Relaxed structures from a DFT study of an adlayer of CH3O on Al-terminated Al3Ta(110)

They can include metastable forms and reference structures, such as a clean host or a free molecule. Learned potentials proposed many of the starting structures, and made any amorphous part.

A slab (Al66C12H36O12Ta18), relaxed in rev-vdW-DF2 with the first 48 atoms held:
144
Lattice="10.8783 0 0 -2.7196 12.8247 0 0 0 25" pbc="T T F"
Al 1.36 2.138 6
Al 4.079 2.138 6
Al 6.799 2.138 6
Al 9.518 2.138 6
Al -1.36 6.412 6
Al 1.36 6.412 6
Al 4.079 6.412 6
Al 6.799 6.412 6
Al -1.36 10.687 6
Al 1.36 10.687 6
Al 4.079 10.687 6
Al 6.799 10.687 6
Al 0 0 7.36
Ta 2.72 0 7.36
Al 5.439 0 7.36
Ta 8.159 0 7.36
Ta 0 4.275 7.36
Al 2.72 4.275 7.36
Ta 5.439 4.275 7.36
Al 8.159 4.275 7.36
Al 0 8.55 7.36
Ta 2.72 8.55 7.36
Al 5.439 8.55 7.36
Ta 8.159 8.55 7.36
Al 1.36 2.138 8.72
Al 4.079 2.138 8.72
Al 6.799 2.138 8.72
Al 9.518 2.138 8.72
Al -1.36 6.412 8.72
Al 1.36 6.412 8.72
Al 4.079 6.412 8.72
Al 6.799 6.412 8.72
Al -1.36 10.687 8.72
Al 1.36 10.687 8.72
Al 4.079 10.687 8.72
Al 6.799 10.687 8.72
Ta 0 0 10.079
Al 2.72 0 10.079
Ta 5.439 0 10.079
Al 8.159 0 10.079
Al 0 4.275 10.079
Ta 2.72 4.275 10.079
Al 5.439 4.275 10.079
Ta 8.159 4.275 10.079
Ta 0 8.55 10.079
Al 2.72 8.55 10.079
Ta 5.439 8.55 10.079
Al 8.159 8.55 10.079
Al 1.36 6.416 11.45
Al 4.079 10.693 11.444
Al 6.798 10.693 11.445
Al 1.356 2.14 11.47
Al 4.082 2.139 11.469
Al 6.795 2.141 11.47
Al 9.521 2.14 11.469
Al 4.079 6.415 11.452
Al 6.8 6.413 11.451
Al 9.517 6.415 11.451
Al -1.36 10.693 11.451
Al 1.36 10.693 11.452
Ta 2.719 0.008 12.718
Ta 8.158 0.011 12.713
Ta -0.001 4.294 12.718
Ta 5.439 4.292 12.718
Ta 2.72 8.54 12.676
Ta 8.157 8.542 12.674
Al -0.001 0.008 12.926
Al 5.439 0.008 12.926
Al 2.719 4.306 12.906
Al 8.158 4.293 12.916
Al -0.001 8.588 12.894
Al 5.438 8.577 12.887
Al 1.347 2.218 14.241
Al 4.091 2.219 14.242
Al -1.361 6.474 14.21
Al 1.36 6.471 14.215
Al 4.074 6.474 14.219
Al 6.802 6.475 14.214
Al -1.346 10.712 14.208
Al 1.343 10.714 14.208
Al 4.092 10.693 14.182
Al 6.784 10.693 14.182
Al 6.79 2.192 14.251
Al 9.526 2.194 14.251
O 0.006 1.903 15.528
O 5.432 1.901 15.529
O 2.719 2.317 15.536
O 2.716 6.26 15.502
O 8.161 6.263 15.496
O -0.003 6.668 15.502
O 5.44 6.667 15.501
O -0.002 10.382 15.522
O 5.438 10.39 15.516
O 2.726 10.684 15.512
O 8.149 10.687 15.513
O 8.158 2.25 15.558
H 1.976 8.83 16.127
H 8.896 8.829 16.123
H 6.258 0.138 16.267
H 10.058 0.141 16.27
H 0.948 0.209 16.275
H 4.49 0.207 16.276
C 0.037 0.799 16.444
C 5.401 0.796 16.444
H 7.273 4.63 16.413
H 9.064 4.635 16.407
H 1.812 4.65 16.448
H 3.716 9.071 16.385
H 7.157 9.073 16.384
C 2.737 9.565 16.421
C 8.137 9.565 16.42
H 5.439 12.28 16.386
H 3.602 4.644 16.452
C 2.709 5.279 16.541
C 8.167 5.263 16.515
C 5.438 11.218 16.683
C -0.006 6.946 16.899
C 5.444 6.901 16.905
C -0.003 10.836 16.876
C 2.72 2.236 16.957
C 8.158 2.246 16.983
H -0.896 11.443 17.081
H 0.89 11.444 17.082
H -0.904 7.519 17.173
H 0.885 7.526 17.177
H 4.555 7.475 17.201
H 6.344 7.461 17.196
H 2.718 1.184 17.287
H 4.543 11.019 17.29
H 6.331 11.017 17.291
H 8.159 1.214 17.368
H 1.825 2.73 17.363
H 3.617 2.727 17.362
H 7.26 2.755 17.364
H 9.054 2.758 17.364
H 5.438 5.94 17.45
H 2.54 9.925 17.444
H 8.336 9.923 17.443
H 0.021 1.174 17.48
H 5.419 1.17 17.481
H 8.168 5.742 17.509
H 2.709 5.779 17.524
H -0.004 6.003 17.472
H -0.003 9.97 17.559

A slab (Al66C16H48O16Ta18), relaxed in rev-vdW-DF2 with the first 48 atoms held:
164
Lattice="10.8783 0 0 -2.7196 12.8247 0 0 0 25" pbc="T T F"
Al 1.36 2.138 6
Al 4.079 2.138 6
Al 6.799 2.138 6
Al 9.518 2.138 6
Al -1.36 6.412 6
Al 1.36 6.412 6
Al 4.079 6.412 6
Al 6.799 6.412 6
Al -1.36 10.687 6
Al 1.36 10.687 6
Al 4.079 10.687 6
Al 6.799 10.687 6
Al 0 0 7.36
Ta 2.72 0 7.36
Al 5.439 0 7.36
Ta 8.159 0 7.36
Ta 0 4.275 7.36
Al 2.72 4.275 7.36
Ta 5.439 4.275 7.36
Al 8.159 4.275 7.36
Al 0 8.55 7.36
Ta 2.72 8.55 7.36
Al 5.439 8.55 7.36
Ta 8.159 8.55 7.36
Al 1.36 2.138 8.72
Al 4.079 2.138 8.72
Al 6.799 2.138 8.72
Al 9.518 2.138 8.72
Al -1.36 6.412 8.72
Al 1.36 6.412 8.72
Al 4.079 6.412 8.72
Al 6.799 6.412 8.72
Al -1.36 10.687 8.72
Al 1.36 10.687 8.72
Al 4.079 10.687 8.72
Al 6.799 10.687 8.72
Ta 0 0 10.079
Al 2.72 0 10.079
Ta 5.439 0 10.079
Al 8.159 0 10.079
Al 0 4.275 10.079
Ta 2.72 4.275 10.079
Al 5.439 4.275 10.079
Ta 8.159 4.275 10.079
Ta 0 8.55 10.079
Al 2.72 8.55 10.079
Ta 5.439 8.55 10.079
Al 8.159 8.55 10.079
Al 1.357 2.132 11.446
Al 6.796 2.132 11.446
Al -1.339 6.415 11.398
Al 4.1 6.415 11.398
Al -1.349 10.673 11.446
Al 1.385 10.683 11.45
Al 4.09 10.673 11.446
Al 6.824 10.683 11.45
Al 4.083 2.118 11.548
Al 9.522 2.118 11.548
Al 1.365 6.411 11.534
Al 6.804 6.411 11.534
Ta 2.757 8.541 12.693
Ta 8.196 8.541 12.693
Ta 0.047 4.281 12.767
Ta 5.486 4.281 12.767
Ta -0.002 12.791 12.755
Ta 5.437 12.791 12.755
Al 2.751 4.217 12.852
Al 8.191 4.217 12.852
Al 0.013 8.582 12.851
Al 5.452 8.582 12.851
Al 2.731 12.759 12.882
Al 8.17 12.759 12.882
Al -1.181 6.395 14.036
Al 4.258 6.395 14.036
Al 1.374 2.067 14.134
Al 6.813 2.067 14.134
Al -1.504 10.602 14.243
Al 3.935 10.602 14.243
Al 1.188 10.692 14.266
Al 6.628 10.692 14.266
O 2.565 7.051 14.619
O 8.004 7.05 14.619
O -0.337 2.689 14.79
O 5.103 2.69 14.79
Al 1.315 5.618 14.875
Al 6.753 5.618 14.874
Al 3.906 1.122 14.995
Al 9.345 1.122 14.996
O -0.128 6.627 15.587
O 5.311 6.627 15.587
O -0.2 10.363 15.605
O 5.239 10.363 15.605
O 2.537 10.784 15.57
O 7.976 10.784 15.57
O 2.396 2.04 15.682
O 7.835 2.039 15.682
H 1.605 8.473 15.735
H 7.046 8.473 15.735
H 3.396 8.552 15.735
H 8.836 8.551 15.735
H 4.011 4.168 15.779
H 9.451 4.168 15.779
C 2.53 7.892 15.786
C 7.97 7.892 15.786
C -0.58 3.504 15.977
C 4.858 3.504 15.977
H 0.319 4.069 16.235
H 5.757 4.069 16.235
O 2.135 5.084 16.364
O 7.573 5.084 16.364
H -1.145 12.045 16.445
H 4.295 12.045 16.445
O 4.729 0.665 16.526
O 10.169 0.665 16.526
C -0.276 11.394 16.621
C 5.163 11.393 16.621
H 0.627 12.007 16.595
H 6.067 12.007 16.596
H 2.562 7.287 16.697
H 8.002 7.287 16.697
H 4.616 2.849 16.818
H 10.055 2.849 16.818
C -0.265 7.102 16.935
C 5.175 7.106 16.934
H -0.44 8.189 16.941
H 5.001 8.193 16.937
C 2.483 10.434 16.954
C 7.922 10.434 16.954
C 2.063 2.007 17.073
C 7.503 2.008 17.073
H 1.109 2.499 17.249
H 6.549 2.5 17.249
H 3.337 9.801 17.226
H 8.776 9.801 17.226
H 1.563 9.876 17.173
H 7.002 9.876 17.173
H 1.991 0.97 17.419
H 7.429 0.971 17.421
H -1.093 6.583 17.435
H 4.346 6.588 17.436
H 0.653 6.899 17.491
H 6.093 6.903 17.49
H -0.365 10.92 17.611
H 5.075 10.919 17.612
H 2.51 11.33 17.578
H 7.949 11.329 17.578
H 2.836 2.521 17.652
H 8.276 2.522 17.651
C 2.18 5.067 17.751
C 7.617 5.067 17.751
C 4.721 0.719 17.916
C 10.16 0.719 17.916
H 3.061 4.497 18.107
H 8.497 4.497 18.108
H 1.281 4.601 18.208
H 6.717 4.603 18.208
H 2.274 6.08 18.201
H 7.711 6.081 18.201
H 0.207 0.277 18.335
H 5.647 0.278 18.335
H 4.672 1.752 18.324
H 10.111 1.752 18.324
H 3.87 0.168 18.366
H 9.309 0.167 18.366

A slab (Al66C16H48O16Ta18), relaxed in rev-vdW-DF2 with the first 48 atoms held:
164
Lattice="10.8783 0 0 -2.7196 12.8247 0 0 0 25" pbc="T T F"
Al 1.36 2.138 6
Al 4.079 2.138 6
Al 6.799 2.138 6
Al 9.518 2.138 6
Al -1.36 6.412 6
Al 1.36 6.412 6
Al 4.079 6.412 6
Al 6.799 6.412 6
Al -1.36 10.687 6
Al 1.36 10.687 6
Al 4.079 10.687 6
Al 6.799 10.687 6
Al 0 0 7.36
Ta 2.72 0 7.36
Al 5.439 0 7.36
Ta 8.159 0 7.36
Ta 0 4.275 7.36
Al 2.72 4.275 7.36
Ta 5.439 4.275 7.36
Al 8.159 4.275 7.36
Al 0 8.55 7.36
Ta 2.72 8.55 7.36
Al 5.439 8.55 7.36
Ta 8.159 8.55 7.36
Al 1.36 2.138 8.72
Al 4.079 2.138 8.72
Al 6.799 2.138 8.72
Al 9.518 2.138 8.72
Al -1.36 6.412 8.72
Al 1.36 6.412 8.72
Al 4.079 6.412 8.72
Al 6.799 6.412 8.72
Al -1.36 10.687 8.72
Al 1.36 10.687 8.72
Al 4.079 10.687 8.72
Al 6.799 10.687 8.72
Ta 0 0 10.079
Al 2.72 0 10.079
Ta 5.439 0 10.079
Al 8.159 0 10.079
Al 0 4.275 10.079
Ta 2.72 4.275 10.079
Al 5.439 4.275 10.079
Ta 8.159 4.275 10.079
Ta 0 8.55 10.079
Al 2.72 8.55 10.079
Ta 5.439 8.55 10.079
Al 8.159 8.55 10.079
Al 1.357 2.133 11.446
Al 6.797 2.132 11.447
Al -1.339 6.415 11.399
Al 4.1 6.415 11.398
Al -1.349 10.673 11.446
Al 1.385 10.682 11.449
Al 4.09 10.673 11.446
Al 6.824 10.682 11.45
Al 4.083 2.118 11.548
Al 9.522 2.118 11.548
Al 1.365 6.41 11.534
Al 6.804 6.41 11.534
Ta 2.757 8.541 12.693
Ta 8.196 8.541 12.693
Ta 0.046 4.282 12.768
Ta 5.486 4.28 12.766
Ta -0.002 12.791 12.755
Ta 5.437 12.79 12.755
Al 2.751 4.218 12.853
Al 8.191 4.216 12.851
Al 0.013 8.58 12.851
Al 5.452 8.579 12.851
Al 2.731 12.758 12.883
Al 8.17 12.758 12.882
Al -1.183 6.397 14.038
Al 4.259 6.391 14.037
Al 1.375 2.066 14.134
Al 6.813 2.067 14.135
Al -1.505 10.6 14.244
Al 3.935 10.599 14.244
Al 1.189 10.691 14.266
Al 6.628 10.689 14.267
O 2.569 7.049 14.621
O 8.001 7.051 14.619
O -0.336 2.689 14.788
O 5.103 2.691 14.793
Al 1.312 5.622 14.877
Al 6.756 5.615 14.871
Al 3.906 1.124 14.997
Al 9.346 1.121 14.996
O -0.13 6.631 15.588
O 5.312 6.619 15.588
O -0.2 10.365 15.604
O 5.239 10.36 15.605
O 2.537 10.783 15.57
O 7.975 10.782 15.571
O 2.396 2.045 15.681
O 7.836 2.042 15.682
H 1.624 8.477 15.74
H 3.414 8.546 15.734
H 7.031 8.465 15.737
H 8.82 8.555 15.738
H 4.011 4.17 15.782
H 9.453 4.17 15.777
C 2.545 7.892 15.789
C 7.959 7.891 15.788
C -0.58 3.503 15.976
C 4.858 3.505 15.98
H 0.32 4.067 16.233
H 5.757 4.07 16.239
O 2.13 5.089 16.368
O 7.577 5.077 16.357
H -1.147 12.044 16.446
H 4.294 12.04 16.446
O 4.728 0.667 16.529
O 10.169 0.666 16.527
C -0.277 11.395 16.621
C 5.163 11.391 16.621
H 0.625 12.01 16.595
H 6.066 12.006 16.593
H 2.577 7.286 16.698
H 7.994 7.284 16.697
H 10.054 2.85 16.817
H 4.615 2.851 16.821
C -0.258 7.138 16.927
C 5.171 7.065 16.946
H -0.431 8.224 16.909
H 4.991 8.15 16.976
C 2.482 10.434 16.955
C 7.92 10.433 16.955
C 2.062 2.008 17.072
C 7.499 2.002 17.072
H 1.106 2.495 17.247
H 6.544 2.492 17.247
H 3.335 9.799 17.227
H 8.775 9.801 17.229
H 1.561 9.88 17.175
H 7.001 9.874 17.174
H 1.991 0.969 17.416
H 7.425 0.963 17.413
H 4.344 6.531 17.434
H -1.084 6.631 17.444
H 0.663 6.946 17.482
H 6.089 6.854 17.499
H -0.365 10.919 17.611
H 5.077 10.917 17.611
H 2.512 11.33 17.578
H 7.945 11.329 17.579
H 2.832 2.523 17.653
H 8.27 2.513 17.656
C 7.651 5.059 17.742
C 2.146 5.07 17.757
C 4.718 0.72 17.919
C 10.16 0.719 17.917
H 3.009 4.486 18.13
H 8.544 4.499 18.08
H 1.23 4.619 18.195
H 6.766 4.583 18.216
H 2.245 6.082 18.209
H 7.74 6.074 18.192
H 0.207 0.279 18.336
H 5.644 0.28 18.339
H 4.666 1.753 18.327
H 10.109 1.753 18.325
H 3.867 0.166 18.369
H 9.309 0.167 18.367

A slab (Al66C16H48O16Ta18), relaxed in rev-vdW-DF2 with the first 48 atoms held:
164
Lattice="10.8783 0 0 -2.7196 12.8247 0 0 0 25" pbc="T T F"
Al 1.36 2.138 6
Al 4.079 2.138 6
Al 6.799 2.138 6
Al 9.518 2.138 6
Al -1.36 6.412 6
Al 1.36 6.412 6
Al 4.079 6.412 6
Al 6.799 6.412 6
Al -1.36 10.687 6
Al 1.36 10.687 6
Al 4.079 10.687 6
Al 6.799 10.687 6
Al 0 0 7.36
Ta 2.72 0 7.36
Al 5.439 0 7.36
Ta 8.159 0 7.36
Ta 0 4.275 7.36
Al 2.72 4.275 7.36
Ta 5.439 4.275 7.36
Al 8.159 4.275 7.36
Al 0 8.55 7.36
Ta 2.72 8.55 7.36
Al 5.439 8.55 7.36
Ta 8.159 8.55 7.36
Al 1.36 2.138 8.72
Al 4.079 2.138 8.72
Al 6.799 2.138 8.72
Al 9.518 2.138 8.72
Al -1.36 6.412 8.72
Al 1.36 6.412 8.72
Al 4.079 6.412 8.72
Al 6.799 6.412 8.72
Al -1.36 10.687 8.72
Al 1.36 10.687 8.72
Al 4.079 10.687 8.72
Al 6.799 10.687 8.72
Ta 0 0 10.079
Al 2.72 0 10.079
Ta 5.439 0 10.079
Al 8.159 0 10.079
Al 0 4.275 10.079
Ta 2.72 4.275 10.079
Al 5.439 4.275 10.079
Ta 8.159 4.275 10.079
Ta 0 8.55 10.079
Al 2.72 8.55 10.079
Ta 5.439 8.55 10.079
Al 8.159 8.55 10.079
Al 1.357 2.133 11.446
Al 6.796 2.133 11.447
Al -1.339 6.415 11.398
Al 4.1 6.415 11.398
Al -1.35 10.673 11.446
Al 1.385 10.682 11.45
Al 4.09 10.673 11.446
Al 6.824 10.682 11.449
Al 4.083 2.118 11.548
Al 9.522 2.118 11.548
Al 1.365 6.41 11.534
Al 6.804 6.41 11.534
Ta 2.756 8.541 12.693
Ta 8.196 8.541 12.693
Ta 0.046 4.282 12.767
Ta 5.485 4.282 12.767
Ta -0.002 12.791 12.755
Ta 5.438 12.791 12.755
Al 2.751 4.217 12.852
Al 8.19 4.217 12.852
Al 0.013 8.58 12.851
Al 5.452 8.58 12.851
Al 2.731 12.758 12.883
Al 8.17 12.758 12.883
Al -1.181 6.394 14.037
Al 4.257 6.395 14.037
Al 1.374 2.067 14.134
Al 6.813 2.067 14.134
Al -1.504 10.6 14.244
Al 3.935 10.6 14.244
Al 1.189 10.69 14.266
Al 6.628 10.69 14.266
O 2.565 7.051 14.62
O 8.005 7.051 14.62
O -0.337 2.691 14.791
O 5.103 2.691 14.79
Al 1.315 5.619 14.873
Al 6.753 5.619 14.874
Al 3.906 1.123 14.997
Al 9.345 1.123 14.997
O -0.129 6.625 15.588
O 5.31 6.626 15.588
O -0.2 10.362 15.604
O 5.239 10.363 15.604
O 2.536 10.783 15.571
O 7.975 10.783 15.571
O 2.396 2.044 15.681
O 7.835 2.044 15.681
H 1.605 8.471 15.739
H 7.048 8.472 15.739
H 3.395 8.552 15.737
H 8.838 8.551 15.736
H 4.012 4.171 15.779
H 9.451 4.17 15.779
C 2.53 7.891 15.789
C 7.972 7.892 15.788
C -0.581 3.505 15.978
C 4.858 3.505 15.978
H 0.318 4.069 16.237
H 5.758 4.069 16.236
O 2.134 5.083 16.362
O 7.573 5.084 16.363
H -1.147 12.041 16.446
H 4.292 12.043 16.446
O 4.728 0.667 16.528
O 10.168 0.666 16.528
C -0.277 11.392 16.621
C 5.162 11.393 16.62
H 0.625 12.008 16.595
H 6.064 12.009 16.594
H 2.564 7.285 16.698
H 8.006 7.285 16.698
H 4.614 2.851 16.819
H 10.053 2.851 16.819
C -0.264 7.098 16.938
C 5.176 7.105 16.936
H -0.441 8.184 16.946
H 4.999 8.192 16.939
C 2.481 10.434 16.955
C 7.92 10.434 16.955
C 2.06 2.004 17.071
C 7.499 2.005 17.072
H 1.104 2.493 17.246
H 6.544 2.495 17.247
H 3.335 9.801 17.229
H 8.773 9.8 17.228
H 1.562 9.877 17.174
H 7 9.877 17.174
H 1.987 0.965 17.413
H 7.426 0.966 17.414
H -1.09 6.576 17.439
H 4.35 6.586 17.44
H 0.655 6.896 17.491
H 6.096 6.906 17.49
H -0.364 10.918 17.611
H 5.076 10.919 17.611
H 2.508 11.33 17.579
H 7.947 11.33 17.579
H 2.83 2.517 17.655
H 8.27 2.518 17.655
C 2.181 5.064 17.749
C 7.614 5.066 17.75
C 4.718 0.72 17.918
C 10.158 0.72 17.918
H 3.062 4.493 18.102
H 8.491 4.492 18.108
H 1.283 4.598 18.207
H 6.712 4.603 18.204
H 2.275 6.077 18.2
H 7.709 6.078 18.202
H 0.205 0.28 18.338
H 5.644 0.28 18.338
H 4.667 1.754 18.326
H 10.107 1.753 18.326
H 3.868 0.167 18.368
H 9.307 0.167 18.367

A slab (Al66C16H48O16Ta18), relaxed in rev-vdW-DF2 with the first 48 atoms held:
164
Lattice="10.8783 0 0 -2.7196 12.8247 0 0 0 25" pbc="T T F"
Al 1.36 2.138 6
Al 4.079 2.138 6
Al 6.799 2.138 6
Al 9.518 2.138 6
Al -1.36 6.412 6
Al 1.36 6.412 6
Al 4.079 6.412 6
Al 6.799 6.412 6
Al -1.36 10.687 6
Al 1.36 10.687 6
Al 4.079 10.687 6
Al 6.799 10.687 6
Al 0 0 7.36
Ta 2.72 0 7.36
Al 5.439 0 7.36
Ta 8.159 0 7.36
Ta 0 4.275 7.36
Al 2.72 4.275 7.36
Ta 5.439 4.275 7.36
Al 8.159 4.275 7.36
Al 0 8.55 7.36
Ta 2.72 8.55 7.36
Al 5.439 8.55 7.36
Ta 8.159 8.55 7.36
Al 1.36 2.138 8.72
Al 4.079 2.138 8.72
Al 6.799 2.138 8.72
Al 9.518 2.138 8.72
Al -1.36 6.412 8.72
Al 1.36 6.412 8.72
Al 4.079 6.412 8.72
Al 6.799 6.412 8.72
Al -1.36 10.687 8.72
Al 1.36 10.687 8.72
Al 4.079 10.687 8.72
Al 6.799 10.687 8.72
Ta 0 0 10.079
Al 2.72 0 10.079
Ta 5.439 0 10.079
Al 8.159 0 10.079
Al 0 4.275 10.079
Ta 2.72 4.275 10.079
Al 5.439 4.275 10.079
Ta 8.159 4.275 10.079
Ta 0 8.55 10.079
Al 2.72 8.55 10.079
Ta 5.439 8.55 10.079
Al 8.159 8.55 10.079
Al -1.344 6.4 11.406
Al 4.095 6.4 11.406
Al -1.346 10.666 11.442
Al 1.375 10.669 11.431
Al 4.093 10.666 11.442
Al 6.814 10.669 11.431
Al 1.349 2.132 11.545
Al 4.088 2.123 11.532
Al 6.788 2.132 11.545
Al 9.527 2.123 11.532
Al 1.37 6.402 11.53
Al 6.81 6.402 11.53
Ta 0.035 4.288 12.738
Ta 5.474 4.287 12.738
Ta 2.767 8.554 12.69
Ta 8.206 8.554 12.69
Al 0.027 8.55 12.843
Al 5.466 8.549 12.843
Al 2.696 12.696 12.812
Al 8.135 12.696 12.812
Ta -0.026 12.787 12.799
Ta 5.413 12.787 12.799
Al 2.755 4.105 12.905
Al 8.194 4.105 12.903
Al -1.127 6.352 14.027
Al 4.313 6.35 14.027
Al -1.404 10.596 14.248
Al 4.035 10.595 14.248
Al 1.309 10.599 14.255
Al 6.748 10.598 14.256
O 2.626 7.032 14.587
O 8.063 7.033 14.586
Al 1.282 1.365 14.728
Al 6.721 1.365 14.729
O -0.157 2.744 14.675
O 5.284 2.744 14.676
Al 3.97 1.236 14.783
Al 9.409 1.235 14.783
Al 1.391 5.598 14.843
Al 6.831 5.597 14.84
O -0.06 6.599 15.582
O 5.38 6.596 15.581
O -0.069 10.317 15.618
O 5.37 10.316 15.619
O 2.654 10.769 15.627
O 8.093 10.769 15.628
C 8.035 7.871 15.75
H 1.671 8.44 15.712
H 7.101 8.436 15.711
H 3.46 8.538 15.675
H 8.889 8.541 15.676
H 4.218 4.17 15.779
H 9.657 4.17 15.778
C 2.603 7.871 15.75
C -0.372 3.489 15.911
C 5.068 3.49 15.911
O 2.605 1.861 15.965
O 8.045 1.858 15.967
O -0.092 0.742 16.062
O 5.345 0.742 16.063
H 0.543 4.025 16.179
H 5.982 4.027 16.181
O 7.694 5.082 16.35
O 2.253 5.086 16.355
H -0.966 11.985 16.497
H 0.804 11.994 16.485
H 4.473 11.983 16.499
H 6.243 11.992 16.487
C -0.076 11.355 16.61
C 5.363 11.353 16.612
H -0.588 2.802 16.729
H 4.853 2.802 16.729
H 2.661 7.272 16.662
H 8.095 7.272 16.661
C -0.193 7.126 16.911
C 5.244 7.106 16.916
H -0.402 8.205 16.875
H 5.038 8.187 16.892
C 2.639 10.322 16.983
C 8.078 10.322 16.983
H -1.904 9.729 17.21
H 1.755 9.7 17.181
H 3.534 9.726 17.209
H 7.196 9.699 17.181
C 2.512 2.086 17.375
C 7.952 2.077 17.378
H -0.997 6.602 17.446
H 4.438 6.578 17.443
C -0.13 0.639 17.476
C 5.304 0.639 17.477
H 0.737 6.982 17.463
H 6.173 6.954 17.468
H 1.597 2.637 17.603
H 7.037 2.627 17.608
H -0.064 10.909 17.619
H 5.375 10.906 17.621
H 3.358 2.684 17.724
H 8.799 2.672 17.73
C 7.685 5.146 17.737
C 2.225 5.152 17.743
H 2.617 11.159 17.687
H 8.055 11.159 17.687
H 4.399 0.114 17.808
H 9.844 0.114 17.809
H 0.739 0.086 17.854
H 6.173 0.087 17.856
H 2.51 1.131 17.921
H 7.948 1.119 17.92
H -0.127 1.623 17.978
H 5.306 1.623 17.979
H 2.309 6.186 18.145
H 7.765 6.18 18.14
H 3.076 4.597 18.182
H 8.549 4.599 18.162
H 1.294 4.728 18.181
H 6.765 4.711 18.188

A slab (Al66C17H51O17Ta18), relaxed in rev-vdW-DF2 with the first 48 atoms held:
169
Lattice="10.8783 0 0 -2.7196 12.8247 0 0 0 25" pbc="T T F"
Al 1.36 2.138 6
Al 4.079 2.138 6
Al 6.799 2.138 6
Al 9.518 2.138 6
Al -1.36 6.412 6
Al 1.36 6.412 6
Al 4.079 6.412 6
Al 6.799 6.412 6
Al -1.36 10.687 6
Al 1.36 10.687 6
Al 4.079 10.687 6
Al 6.799 10.687 6
Al 0 0 7.36
Ta 2.72 0 7.36
Al 5.439 0 7.36
Ta 8.159 0 7.36
Ta 0 4.275 7.36
Al 2.72 4.275 7.36
Ta 5.439 4.275 7.36
Al 8.159 4.275 7.36
Al 0 8.55 7.36
Ta 2.72 8.55 7.36
Al 5.439 8.55 7.36
Ta 8.159 8.55 7.36
Al 1.36 2.138 8.72
Al 4.079 2.138 8.72
Al 6.799 2.138 8.72
Al 9.518 2.138 8.72
Al -1.36 6.412 8.72
Al 1.36 6.412 8.72
Al 4.079 6.412 8.72
Al 6.799 6.412 8.72
Al -1.36 10.687 8.72
Al 1.36 10.687 8.72
Al 4.079 10.687 8.72
Al 6.799 10.687 8.72
Ta 0 0 10.079
Al 2.72 0 10.079
Ta 5.439 0 10.079
Al 8.159 0 10.079
Al 0 4.275 10.079
Ta 2.72 4.275 10.079
Al 5.439 4.275 10.079
Ta 8.159 4.275 10.079
Ta 0 8.55 10.079
Al 2.72 8.55 10.079
Ta 5.439 8.55 10.079
Al 8.159 8.55 10.079
Al 1.361 2.13 11.434
Al 6.816 2.133 11.419
Al -1.337 6.413 11.403
Al 4.094 6.409 11.408
Al -1.349 10.673 11.434
Al 6.815 10.699 11.398
Al 4.085 2.101 11.541
Al 9.527 2.133 11.536
Al 1.369 6.403 11.544
Al 6.807 6.402 11.528
Al 1.393 10.665 11.457
Al 4.098 10.671 11.54
Ta 5.486 4.257 12.746
Ta 8.19 8.541 12.694
Ta 0.014 12.766 12.748
Ta 8.189 0.01 12.763
Al 2.749 4.212 12.842
Al 8.189 4.226 12.845
Ta 0.041 4.277 12.781
Ta 2.771 8.538 12.763
Al 5.461 8.499 12.835
Al 2.737 12.736 12.845
Al 0.021 8.554 12.854
Al -2.692 12.798 12.875
Al 6.749 10.626 14.046
Al 1.418 2.072 14.12
Al 6.821 2.065 14.103
Al 4.185 6.333 14.075
Al -1.225 6.407 14.058
Al -1.431 10.626 14.194
Al 1.308 10.634 14.305
O 7.943 7.079 14.647
O 5.096 2.628 14.726
O 2.491 6.977 14.722
O -0.295 2.783 14.789
O 5.109 11.319 14.767
Al 1.256 5.551 14.915
Al 6.755 5.587 14.872
Al 3.992 9.797 14.928
Al 3.911 1.063 14.96
Al 9.408 1.289 14.951
O 7.939 10.857 15.43
O 5.222 6.402 15.631
O -0.207 6.563 15.63
O -0.2 10.372 15.583
O 2.412 1.986 15.677
O 7.856 2.142 15.656
H 4.004 4.099 15.712
H 6.901 8.499 15.732
H 9.445 4.211 15.801
C 7.834 7.929 15.816
H 1.49 8.43 15.784
H 8.703 8.59 15.818
O 2.518 10.585 15.787
C 4.854 3.437 15.904
C 2.309 7.728 15.944
H 4.061 12.73 15.866
C -0.579 3.557 15.999
C 4.896 12.04 16.016
H 5.759 3.997 16.146
H 3.244 8.225 16.2
H -1.13 12.146 16.23
H 0.308 4.114 16.294
H 5.824 12.539 16.297
O 2.08 4.958 16.407
O 7.556 5.07 16.384
O 4.939 9.211 16.378
O 4.751 0.624 16.487
O 10.213 0.762 16.482
C -0.342 11.447 16.545
H 0.592 12.008 16.621
H 7.811 7.319 16.723
H 4.616 2.792 16.753
H 10.059 2.873 16.814
H 2.072 7.053 16.765
C 7.76 10.704 16.837
H 4.632 11.342 16.812
C 7.537 2.152 17.048
C 4.96 6.316 17.033
C -0.423 7.056 16.962
H -0.453 8.158 16.962
C 2.086 1.967 17.068
H 6.697 10.649 17.056
H 1.138 2.469 17.243
H 6.568 2.614 17.219
H 8.248 9.787 17.206
C 2.242 10.354 17.174
H 4.007 6.781 17.276
H 1.239 9.932 17.303
H 2.003 0.932 17.423
H 7.501 1.128 17.442
H 4.913 5.269 17.362
H -1.359 6.658 17.359
H 8.191 11.547 17.367
H -0.593 11.016 17.526
H 2.869 2.473 17.641
H 8.293 2.712 17.602
H 0.385 6.726 17.62
H 5.755 6.819 17.588
H 2.949 9.632 17.583
H 2.328 11.28 17.747
C 2.038 4.957 17.798
C 7.672 5.113 17.767
C 5.104 9.21 17.762
C 4.795 0.708 17.873
C 10.124 0.766 17.872
H 6.103 8.821 18.038
H 8.647 4.696 18.092
H 2.879 4.375 18.216
H 1.101 4.515 18.203
H 2.127 5.972 18.245
H 7.619 6.141 18.187
H 5.021 10.219 18.224
H 9.278 0.156 18.255
H 5.725 0.25 18.266
H 0.165 0.354 18.33
H 4.787 1.751 18.26
H 10.004 1.781 18.309
H 6.883 4.53 18.285
H 4.366 8.572 18.29
H 3.946 0.191 18.366
